Relaxed structures from a DFT study of an N vacancy near the interface of Si3N4 on Si(001)

They can include metastable forms and reference structures, such as a clean host or a free molecule. Learned potentials proposed many of the starting structures, and made any amorphous part.

A reaction's end (H20N71Si163, charge +1), relaxed in r2SCAN:
254
Lattice="11.5491 0 0 0 11.5491 0 0.5542 0.4135 28.1478" pbc="T T T"
N 6.852 3.539 0.024
N 11.392 5.037 0.081
Si 6.572 8.954 0.056
N 6.561 10.642 0.127
H 0.103 5.997 0.273
N 4.031 3.958 0.47
N 4.157 0.208 0.579
Si 9.723 0.459 0.808
Si 9.921 4.56 0.983
Si 9.726 8.466 0.97
Si 2.473 3.476 1.152
Si 5.637 3.808 1.218
Si 2.546 11.521 1.248
Si 2.812 7.732 1.326
Si 5.648 11.417 1.424
Si 5.209 7.836 1.547
Si 9.969 2.373 2.223
Si 2.119 5.674 2.348
Si 9.767 6.392 2.378
Si 5.883 5.813 2.514
Si 9.633 10.203 2.483
Si 5.988 1.925 2.579
Si 2.16 9.639 2.582
Si 2.265 1.813 2.706
Si 5.718 9.677 2.935
Si 8.033 2.166 3.726
Si 0.179 6.06 3.706
Si 0.2 2.152 3.794
Si 7.871 6.054 3.775
Si 0.097 9.885 3.772
Si 3.962 5.775 3.89
Si 7.826 9.849 3.955
Si 4.142 1.935 4.059
Si 3.838 9.735 4.223
Si 0.178 4.112 5.114
Si 7.925 4.081 5.119
Si 0.161 7.929 5.146
Si 0.16 0.226 5.197
Si 7.889 0.272 5.226
Si 7.849 7.888 5.245
Si 4.041 3.931 5.304
Si 3.943 7.701 5.322
Si 4 0.124 5.494
Si 9.822 4.061 6.519
Si 9.803 0.181 6.601
Si 2.057 4.035 6.567
Si 6.014 4.033 6.562
Si 2.015 7.848 6.616
Si 5.925 7.839 6.601
Si 9.803 7.861 6.557
Si 2.007 0.204 6.69
Si 6.007 0.187 6.684
Si 9.804 2.152 7.917
Si 9.804 5.95 7.939
Si 5.97 2.147 7.98
Si 2.031 2.155 7.987
Si 2.045 5.935 7.964
Si 5.96 5.933 7.96
Si 2.059 9.769 7.976
Si 5.963 9.757 7.974
Si 9.797 9.77 7.952
Si 7.901 2.149 9.316
Si 4 2.154 9.294
Si 11.678 2.151 9.35
Si 7.878 5.949 9.313
Si 11.701 5.935 9.341
Si 4.001 5.958 9.287
Si 7.875 9.739 9.338
Si 4.011 9.775 9.305
Si 11.707 9.747 9.351
Si 4.007 0.185 10.595
Si 7.881 0.181 10.601
Si 11.705 0.175 10.625
Si 3.99 4.07 10.679
Si 7.871 4.065 10.713
Si 11.704 4.061 10.742
Si 4.005 7.848 10.698
Si 7.861 7.82 10.738
Si 11.714 7.822 10.747
Si 5.94 0.22 11.92
Si 2.092 0.201 11.956
Si 5.906 4.083 12.04
Si 9.788 11.668 11.965
Si 2.101 4.078 12.092
Si 9.784 4.07 12.091
Si 2.107 7.831 12.118
Si 5.908 7.831 12.099
Si 9.782 7.789 12.109
Si 2.13 2.1 13.347
Si 5.871 2.124 13.308
Si 9.793 2.054 13.262
Si 2.063 9.852 13.33
Si 5.966 9.871 13.28
Si 9.781 9.761 13.362
Si 2.128 5.929 13.593
Si 5.873 5.912 13.553
Si 9.791 5.921 13.588
Si 7.841 2.02 14.526
Si 11.713 2.016 14.588
Si 4.036 10.015 14.574
Si 7.846 9.751 14.689
Si 11.698 9.765 14.715
Si 4.012 2.186 14.78
Si 7.801 5.861 14.914
Si 11.751 5.918 14.98
Si 4.015 5.925 15.1
Si 7.834 11.735 15.944
Si 4.118 8.21 15.972
Si 11.627 11.715 16.011
Si 3.993 0.277 16.122
Si 7.871 3.754 16.058
Si 11.695 3.785 16.09
Si 7.762 7.876 16.153
Si 11.837 7.96 16.246
Si 3.975 3.809 16.544
H 9.623 9.781 17.153
Si 9.682 0.674 17.289
Si 9.78 3.147 17.285
Si 9.741 8.288 17.308
Si 2.359 8.641 17.398
Si 5.997 11.711 17.395
Si 1.97 11.761 17.39
Si 5.897 8.53 17.471
Si 6.157 3.258 17.594
Si 1.786 3.296 17.712
N 6.059 10.141 18.196
N 2.098 10.216 18.252
N 1.602 1.625 18.479
N 6.224 1.603 18.463
N 2.79 7.374 18.544
N 5.657 7.356 18.737
N 9.786 3.989 18.888
N 6.648 4.344 18.924
N 1.323 4.513 18.929
H 6.446 6.738 18.897
H 11.596 7.166 18.924
H 6.829 10.11 18.879
H 4.121 11.688 19.333
N 4.023 5.001 19.43
Si 4.203 6.756 19.39
Si 9.934 11.144 19.398
H 3.746 0.763 19.473
Si 1.378 7.299 19.543
N 11.139 9.875 19.468
Si 9.825 8.703 19.61
Si 8.217 4.106 19.673
Si 11.321 4.244 19.754
Si 1.255 10.119 19.792
Si 0.763 1.355 20.045
N 8.747 10.072 20.104
Si 6.336 1.807 20.199
Si 5.364 4.143 20.16
Si 2.462 4.849 20.249
N 10.658 0.853 20.25
H 10.042 1.638 20.43
N 1.688 8.705 20.541
N 7.734 2.689 20.652
N 0.496 2.918 20.653
N 1.769 6.295 20.826
N 1.585 11.522 20.808
H 4.01 10.195 20.871
N 9.298 7.77 20.993
H 6.164 8.774 20.959
N 8.377 5.085 21.099
N 4.198 7.082 21.176
N 10.946 5.067 21.266
N 5.932 0.678 21.474
Si 2.624 7.681 21.525
H 6.577 5.484 21.618
Si 8.371 9.237 21.596
N 5.754 4.884 21.676
Si 9.606 6.169 21.693
N 6.634 9.287 21.705
N 3.116 4.299 21.776
N 4.01 10.404 21.87
Si 11.243 3.485 22.038
Si 8.289 3.625 22.015
Si 4.311 5.625 22.198
Si 2.656 11.458 22.205
N 3.202 1.589 22.308
Si 4.898 1.79 22.284
Si 5.7 10.601 22.288
N 9.766 2.784 22.36
H 11.608 8.764 22.47
Si 2.496 3.1 22.842
H 11.04 11.567 22.797
N 11.323 7.972 23.035
N 2.44 8.078 23.1
N 0.818 3.024 23.209
N 8.979 9.549 23.228
N 9.305 6.424 23.427
N 7.996 3.822 23.721
Si 9.838 8.093 23.83
N 2.122 10.852 23.791
N 10.909 11.53 23.807
N 8.232 0.951 23.853
N 5.458 2.05 23.872
Si 9.111 2.424 23.899
N 4.234 5.916 23.894
Si 1.126 7.433 23.916
N 6.057 10.855 23.987
N 1.376 5.784 24.061
H 4.477 7.94 24.188
Si 9.248 11.086 24.182
Si 2.693 9.249 24.304
N 3.088 3.519 24.372
Si 6.624 0.884 24.482
H 0.61 5.277 24.499
Si 8.402 5.342 24.494
Si 2.833 5.202 24.742
N 4.334 8.829 24.657
Si 11.986 2.743 24.843
Si 0.817 11.544 24.773
N 7.044 6.307 24.883
Si 5.498 5.648 25.023
N 10.28 2.522 25.065
Si 4.459 2.814 25.12
N 1.425 8.438 25.308
Si 5.579 9.774 25.279
N 1.306 1.49 25.53
N 10.115 8.408 25.548
N 5.239 4.154 25.81
N 11.954 4.094 25.888
N 8.82 10.845 25.854
N 9.121 4.895 26.018
N 11.913 10.714 26.143
N 6.587 1.01 26.206
N 3.929 1.73 26.332
Si 10.313 3.734 26.251
N 6.994 8.851 26.264
Si 11.684 9.037 26.259
Si 6.77 7.091 26.44
Si 8.832 9.23 26.353
N 2.813 5.349 26.477
N 4.749 10.582 26.499
N 5.188 6.542 26.557
Si 5.04 0.625 27.015
Si 2.303 1.72 26.955
H 4.062 10.023 26.99
Si 8.019 11.94 27.05
Si 4.438 5.092 27.083
Si 1.415 4.585 27.156
H 10.277 3.256 27.629
Si 8.581 5.089 27.689
N 7.79 6.591 27.683
Si 12.004 11.076 27.827
N 9.051 1.337 27.903
N 2.057 3.192 27.933
H 2.988 8.331 28.042
N 11.613 9.246 28.023
N 2.041 11.886 27.999
H 7.749 2.986 28.125
H 8.381 7.318 28.077
N 8.851 9.005 28.059

A reaction's end (H20N71Si163, charge +1), relaxed in r2SCAN:
254
Lattice="11.5491 0 0 0 11.5491 0 0.5542 0.4135 28.1478" pbc="T T T"
N 6.851 3.504 0.021
N 11.384 5.045 0.061
Si 6.581 8.91 0.087
H 0.078 6.012 0.242
N 6.599 10.589 0.2
N 4.023 3.949 0.465
N 4.161 0.153 0.615
Si 9.738 0.436 0.836
Si 9.922 4.546 0.968
Si 9.727 8.438 0.983
Si 2.462 3.475 1.154
Si 5.631 3.781 1.21
Si 2.809 7.718 1.335
Si 2.544 11.501 1.272
Si 5.651 11.374 1.46
Si 5.204 7.806 1.568
Si 9.981 2.364 2.224
Si 2.113 5.662 2.35
Si 9.765 6.367 2.379
Si 5.88 5.781 2.518
Si 9.63 10.179 2.495
Si 5.989 1.902 2.58
Si 2.153 9.62 2.598
Si 2.271 1.809 2.709
Si 5.713 9.641 2.966
Si 8.037 2.156 3.721
Si 0.176 6.044 3.708
Si 0.206 2.145 3.797
Si 7.869 6.037 3.775
Si 0.092 9.868 3.782
Si 3.958 5.757 3.891
Si 7.826 9.832 3.968
Si 4.146 1.925 4.061
Si 3.829 9.718 4.239
Si 0.181 4.102 5.118
Si 7.927 4.069 5.118
Si 0.158 7.913 5.149
Si 0.161 0.217 5.196
Si 7.891 0.265 5.224
Si 7.851 7.871 5.249
Si 4.041 3.919 5.308
Si 3.941 7.682 5.326
Si 3.999 0.115 5.496
Si 9.824 4.054 6.518
Si 9.804 0.177 6.6
Si 2.058 4.027 6.568
Si 6.017 4.028 6.559
Si 2.014 7.835 6.615
Si 5.925 7.83 6.599
Si 9.804 7.849 6.559
Si 2.007 0.198 6.689
Si 6.009 0.183 6.682
Si 9.806 2.148 7.914
Si 9.808 5.943 7.938
Si 9.8 9.764 7.947
Si 2.032 2.149 7.985
Si 5.971 2.145 7.976
Si 2.048 5.928 7.962
Si 5.963 5.928 7.958
Si 2.063 9.761 7.967
Si 5.966 9.752 7.967
Si 4.002 2.156 9.289
Si 7.903 2.152 9.309
Si 11.68 2.151 9.345
Si 7.881 5.949 9.308
Si 11.706 5.933 9.336
Si 4.003 5.958 9.281
Si 7.878 9.738 9.33
Si 11.713 9.742 9.341
Si 4.013 9.774 9.296
Si 4.01 0.185 10.583
Si 7.884 0.184 10.588
Si 11.714 0.171 10.611
Si 3.991 4.073 10.671
Si 7.874 4.069 10.706
Si 11.711 4.064 10.734
Si 4.008 7.85 10.69
Si 7.865 7.822 10.731
Si 11.72 7.821 10.74
Si 2.098 0.207 11.945
Si 5.943 0.225 11.905
Si 9.796 11.669 11.941
Si 5.907 4.093 12.028
Si 2.105 4.088 12.086
Si 9.792 4.082 12.077
Si 2.113 7.838 12.111
Si 5.911 7.837 12.088
Si 9.788 7.794 12.098
Si 9.817 2.059 13.226
Si 2.14 2.11 13.335
Si 5.878 2.131 13.287
Si 9.784 9.771 13.343
Si 2.068 9.862 13.32
Si 5.972 9.878 13.265
Si 5.873 5.922 13.544
Si 2.13 5.94 13.589
Si 9.796 5.93 13.578
Si 7.866 2.018 14.471
Si 11.721 2.034 14.573
Si 4.043 10.029 14.558
Si 7.852 9.75 14.671
Si 11.696 9.794 14.696
Si 4.024 2.201 14.763
Si 7.804 5.866 14.899
Si 11.753 5.943 14.974
Si 4.018 5.943 15.096
Si 7.849 11.749 15.898
Si 7.902 3.74 16.003
Si 4.098 8.233 15.97
Si 11.64 11.741 16.003
Si 4 0.296 16.104
Si 11.706 3.805 16.073
Si 7.754 7.877 16.142
Si 11.818 8 16.229
Si 3.981 3.822 16.533
H 9.589 9.809 17.134
Si 9.682 0.69 17.264
Si 9.794 3.156 17.267
Si 9.724 8.319 17.296
Si 6.018 11.724 17.346
Si 1.986 0.263 17.386
Si 5.894 8.568 17.443
Si 2.323 8.722 17.372
Si 6.2 3.244 17.539
Si 1.793 3.327 17.702
N 6.103 10.174 18.144
N 2.108 10.28 18.256
N 6.261 1.565 18.461
N 1.636 1.665 18.471
N 2.726 7.494 18.537
N 6.713 4.432 18.779
N 5.614 7.498 18.779
H 6.882 10.139 18.814
N 9.788 3.997 18.871
N 1.307 4.545 18.908
H 11.548 7.23 18.918
H 6.44 7.09 19.203
N 3.958 5.188 19.304
Si 4.137 6.921 19.385
N 11.143 9.904 19.427
Si 9.94 11.168 19.373
Si 1.326 7.383 19.544
Si 8.215 4.158 19.625
Si 9.832 8.73 19.6
Si 11.321 4.259 19.747
Si 1.253 10.175 19.791
Si 5.375 4.44 19.891
Si 0.791 1.384 20.032
H 5.04 2.946 20.036
N 8.76 10.103 20.109
N 10.68 0.877 20.206
Si 6.457 1.657 20.171
Si 2.448 4.929 20.205
H 10.076 1.668 20.392
N 7.65 2.757 20.613
N 0.494 2.937 20.636
N 1.631 8.764 20.57
N 1.726 6.353 20.798
N 1.605 11.562 20.805
H 6.196 8.858 20.888
H 4.031 10.255 20.871
N 9.309 7.789 20.982
N 8.382 5.104 21.069
N 4.142 7.171 21.166
N 10.94 5.069 21.264
N 5.738 5.069 21.436
N 5.935 0.688 21.493
H 6.618 5.571 21.513
Si 2.571 7.729 21.532
Si 8.385 9.256 21.602
N 3.102 4.351 21.713
Si 9.615 6.184 21.684
N 6.649 9.302 21.687
H 5.284 3.115 21.942
N 4.016 10.414 21.88
Si 11.238 3.478 22.028
Si 8.279 3.643 21.985
Si 4.301 5.675 22.131
Si 2.672 11.484 22.223
N 3.228 1.58 22.332
N 9.741 2.769 22.316
Si 5.708 10.597 22.304
Si 4.943 1.815 22.435
H 11.613 8.749 22.492
Si 2.526 3.107 22.789
H 11.049 11.53 22.821
N 11.321 7.95 23.045
N 2.425 8.077 23.117
N 0.834 3.025 23.184
N 8.988 9.544 23.238
N 9.292 6.421 23.415
N 7.971 3.822 23.682
N 4.267 5.889 23.845
Si 9.836 8.084 23.838
N 2.122 10.846 23.805
N 10.914 11.514 23.831
N 8.229 0.93 23.893
Si 9.09 2.411 23.87
Si 1.124 7.415 23.934
N 1.395 5.768 24.049
N 6.106 10.78 24.008
N 5.433 1.879 24.058
H 4.462 7.932 24.186
Si 9.256 11.074 24.214
N 3.121 3.498 24.335
Si 2.682 9.244 24.32
H 0.638 5.252 24.497
Si 8.393 5.335 24.479
Si 6.636 0.802 24.579
Si 2.858 5.176 24.711
N 4.317 8.808 24.678
Si 12.001 2.741 24.819
Si 0.825 11.538 24.793
N 7.043 6.298 24.88
N 10.286 2.537 25.01
Si 5.499 5.63 25.009
Si 4.453 2.772 25.165
N 1.417 8.421 25.326
Si 5.574 9.737 25.299
N 1.302 1.492 25.547
N 10.112 8.388 25.556
N 5.234 4.143 25.807
N 11.952 4.09 25.871
N 8.83 10.819 25.887
N 9.109 4.875 25.999
Si 10.312 3.723 26.22
N 11.922 10.702 26.162
N 6.603 0.944 26.294
N 6.991 8.826 26.288
Si 11.68 9.025 26.272
N 3.915 1.741 26.419
Si 6.764 7.067 26.443
Si 8.828 9.2 26.369
N 2.816 5.322 26.453
N 5.179 6.53 26.543
N 4.737 10.564 26.509
Si 2.283 1.719 26.992
H 4.023 10.015 26.971
Si 5.026 0.601 27.053
Si 1.408 4.586 27.142
Si 4.435 5.078 27.074
Si 8.033 11.894 27.113
H 10.26 3.223 27.59
Si 8.576 5.056 27.677
N 7.777 6.553 27.685
Si 12.005 11.056 27.849
N 9.065 1.314 27.936
N 2.024 3.199 27.952
H 2.991 8.321 28.05
N 11.611 9.227 28.035
N 2.031 11.878 28.027
H 7.75 2.952 28.133
H 8.373 7.276 28.079
N 8.856 8.953 28.071

A reaction's end (H20N71Si163, charge +1), relaxed in r2SCAN:
254
Lattice="11.5491 0 0 0 11.5491 0 0.5542 0.4135 28.1478" pbc="T T T"
N 6.852 3.539 0.024
N 11.392 5.037 0.081
Si 6.572 8.955 0.056
N 6.561 10.642 0.127
H 0.104 5.996 0.274
N 4.031 3.958 0.47
N 4.158 0.208 0.579
Si 9.723 0.459 0.808
Si 9.921 4.56 0.983
Si 9.727 8.466 0.97
Si 2.473 3.476 1.152
Si 5.637 3.808 1.218
Si 2.546 11.521 1.248
Si 2.812 7.732 1.327
Si 5.649 11.417 1.424
Si 5.209 7.836 1.546
Si 9.969 2.373 2.223
Si 2.119 5.674 2.348
Si 9.767 6.392 2.378
Si 5.883 5.813 2.514
Si 9.633 10.203 2.483
Si 5.988 1.925 2.58
Si 2.16 9.639 2.582
Si 2.265 1.813 2.706
Si 5.717 9.677 2.935
Si 8.033 2.166 3.726
Si 0.179 6.06 3.706
Si 0.2 2.152 3.794
Si 7.871 6.054 3.775
Si 0.097 9.885 3.772
Si 3.961 5.775 3.89
Si 7.826 9.849 3.955
Si 4.142 1.935 4.059
Si 3.838 9.736 4.223
Si 0.177 4.112 5.114
Si 7.925 4.081 5.119
Si 0.16 7.929 5.146
Si 0.16 0.226 5.197
Si 7.889 0.272 5.226
Si 7.849 7.888 5.245
Si 4.04 3.931 5.304
Si 3.943 7.702 5.322
Si 3.999 0.124 5.494
Si 9.822 4.061 6.519
Si 9.803 0.181 6.601
Si 2.056 4.035 6.567
Si 6.014 4.033 6.562
Si 2.014 7.848 6.616
Si 5.924 7.839 6.601
Si 9.803 7.861 6.557
Si 2.007 0.204 6.69
Si 6.007 0.187 6.684
Si 9.804 2.152 7.917
Si 9.804 5.95 7.939
Si 5.969 2.147 7.98
Si 2.03 2.155 7.987
Si 2.045 5.935 7.964
Si 5.96 5.933 7.96
Si 2.059 9.769 7.976
Si 5.963 9.757 7.974
Si 9.797 9.77 7.952
Si 7.901 2.149 9.316
Si 4 2.155 9.294
Si 11.677 2.151 9.35
Si 7.878 5.949 9.313
Si 11.7 5.935 9.341
Si 4 5.958 9.287
Si 7.875 9.739 9.338
Si 4.01 9.775 9.305
Si 11.707 9.747 9.351
Si 4.006 0.185 10.595
Si 7.881 0.181 10.602
Si 11.705 0.175 10.625
Si 3.989 4.07 10.679
Si 7.871 4.065 10.713
Si 11.703 4.061 10.742
Si 4.005 7.848 10.698
Si 7.861 7.82 10.738
Si 11.713 7.822 10.747
Si 5.939 0.22 11.92
Si 2.092 0.201 11.956
Si 5.905 4.083 12.04
Si 9.787 11.668 11.965
Si 2.101 4.078 12.092
Si 9.784 4.07 12.091
Si 2.107 7.831 12.118
Si 5.908 7.831 12.099
Si 9.782 7.789 12.109
Si 2.13 2.1 13.347
Si 5.871 2.124 13.308
Si 9.793 2.054 13.262
Si 2.063 9.852 13.33
Si 5.966 9.871 13.28
Si 9.78 9.761 13.362
Si 2.128 5.929 13.593
Si 5.872 5.912 13.553
Si 9.791 5.921 13.588
Si 7.841 2.02 14.526
Si 11.712 2.016 14.588
Si 4.035 10.016 14.574
Si 7.846 9.751 14.69
Si 11.698 9.765 14.715
Si 4.011 2.186 14.78
Si 7.801 5.861 14.914
Si 11.751 5.918 14.979
Si 4.014 5.925 15.1
Si 7.834 11.735 15.944
Si 4.117 8.21 15.972
Si 11.627 11.715 16.011
Si 3.992 0.277 16.123
Si 7.871 3.755 16.058
Si 11.694 3.785 16.089
Si 7.762 7.876 16.153
Si 11.837 7.96 16.246
Si 3.974 3.809 16.545
H 9.622 9.782 17.153
Si 9.681 0.674 17.288
Si 9.78 3.147 17.285
Si 9.741 8.289 17.307
Si 2.359 8.641 17.398
Si 5.997 11.712 17.395
Si 1.969 11.761 17.39
Si 5.896 8.53 17.471
Si 6.157 3.258 17.594
Si 1.785 3.295 17.712
N 6.06 10.141 18.197
N 2.099 10.215 18.252
N 1.601 1.624 18.479
N 6.225 1.603 18.462
N 2.79 7.374 18.544
N 5.656 7.355 18.736
N 9.787 3.989 18.887
N 6.648 4.344 18.924
N 1.323 4.512 18.929
H 6.445 6.737 18.895
H 11.595 7.165 18.925
H 6.832 10.11 18.877
H 4.128 11.713 19.344
N 4.023 5 19.43
Si 4.202 6.755 19.39
Si 9.935 11.143 19.398
H 3.731 0.777 19.473
Si 1.378 7.298 19.543
N 11.139 9.874 19.468
Si 9.825 8.703 19.61
Si 8.217 4.106 19.673
Si 11.321 4.244 19.754
Si 1.255 10.119 19.792
Si 0.763 1.355 20.044
N 8.747 10.072 20.104
N 10.657 0.853 20.25
Si 6.336 1.807 20.199
Si 5.365 4.143 20.159
Si 2.462 4.848 20.249
H 10.042 1.638 20.429
N 1.688 8.704 20.541
N 7.733 2.689 20.652
N 0.496 2.918 20.653
N 1.769 6.295 20.826
N 1.585 11.521 20.808
H 4.009 10.193 20.871
N 9.299 7.77 20.993
H 6.166 8.776 20.957
N 8.378 5.085 21.099
N 4.198 7.081 21.176
N 10.946 5.066 21.266
N 5.932 0.678 21.473
Si 2.624 7.68 21.525
H 6.577 5.485 21.618
Si 8.372 9.237 21.596
N 5.754 4.884 21.676
Si 9.606 6.169 21.693
N 6.635 9.287 21.704
N 3.116 4.299 21.776
N 4.01 10.403 21.87
Si 11.243 3.484 22.038
Si 8.289 3.625 22.015
Si 4.311 5.625 22.198
Si 2.657 11.457 22.204
N 3.202 1.589 22.308
Si 4.898 1.788 22.284
Si 5.7 10.601 22.288
N 9.766 2.784 22.36
H 11.61 8.767 22.473
Si 2.496 3.099 22.842
H 11.04 11.567 22.797
N 11.324 7.972 23.035
N 2.441 8.078 23.1
N 0.818 3.024 23.21
N 8.979 9.549 23.228
N 9.305 6.424 23.427
N 7.996 3.822 23.72
Si 9.838 8.092 23.83
N 2.122 10.851 23.791
N 10.909 11.529 23.807
N 8.233 0.951 23.852
N 5.458 2.05 23.872
Si 9.111 2.424 23.899
N 4.234 5.916 23.893
Si 1.127 7.432 23.916
N 6.057 10.855 23.986
N 1.376 5.784 24.062
H 4.478 7.94 24.187
Si 9.249 11.086 24.182
Si 2.694 9.248 24.304
N 3.088 3.518 24.372
Si 6.624 0.883 24.482
H 0.61 5.277 24.499
Si 8.402 5.342 24.494
Si 2.833 5.202 24.742
N 4.335 8.829 24.657
Si 11.986 2.743 24.843
Si 0.817 11.544 24.773
N 7.044 6.307 24.882
Si 5.498 5.648 25.023
N 10.28 2.522 25.065
Si 4.46 2.814 25.12
N 1.425 8.438 25.308
Si 5.58 9.774 25.278
N 1.306 1.49 25.53
N 10.115 8.408 25.548
N 5.239 4.154 25.81
N 11.954 4.094 25.888
N 8.82 10.845 25.853
N 9.121 4.895 26.018
N 11.914 10.714 26.142
N 6.588 1.01 26.206
N 3.929 1.73 26.332
Si 10.313 3.734 26.251
N 6.995 8.851 26.264
Si 11.685 9.037 26.259
Si 6.771 7.091 26.44
Si 8.832 9.23 26.353
N 2.813 5.349 26.477
N 4.749 10.582 26.499
N 5.189 6.541 26.557
Si 5.041 0.625 27.015
Si 2.304 1.72 26.955
H 4.062 10.023 26.989
Si 8.019 11.939 27.049
Si 4.438 5.091 27.083
Si 1.415 4.585 27.156
H 10.277 3.256 27.629
Si 8.582 5.089 27.689
N 7.791 6.591 27.682
Si 12.005 11.076 27.827
N 9.051 1.336 27.903
N 2.057 3.192 27.933
H 2.988 8.331 28.042
N 11.613 9.246 28.023
N 2.041 11.886 27.999
H 7.749 2.986 28.125
H 8.381 7.317 28.077
N 8.852 9.005 28.059
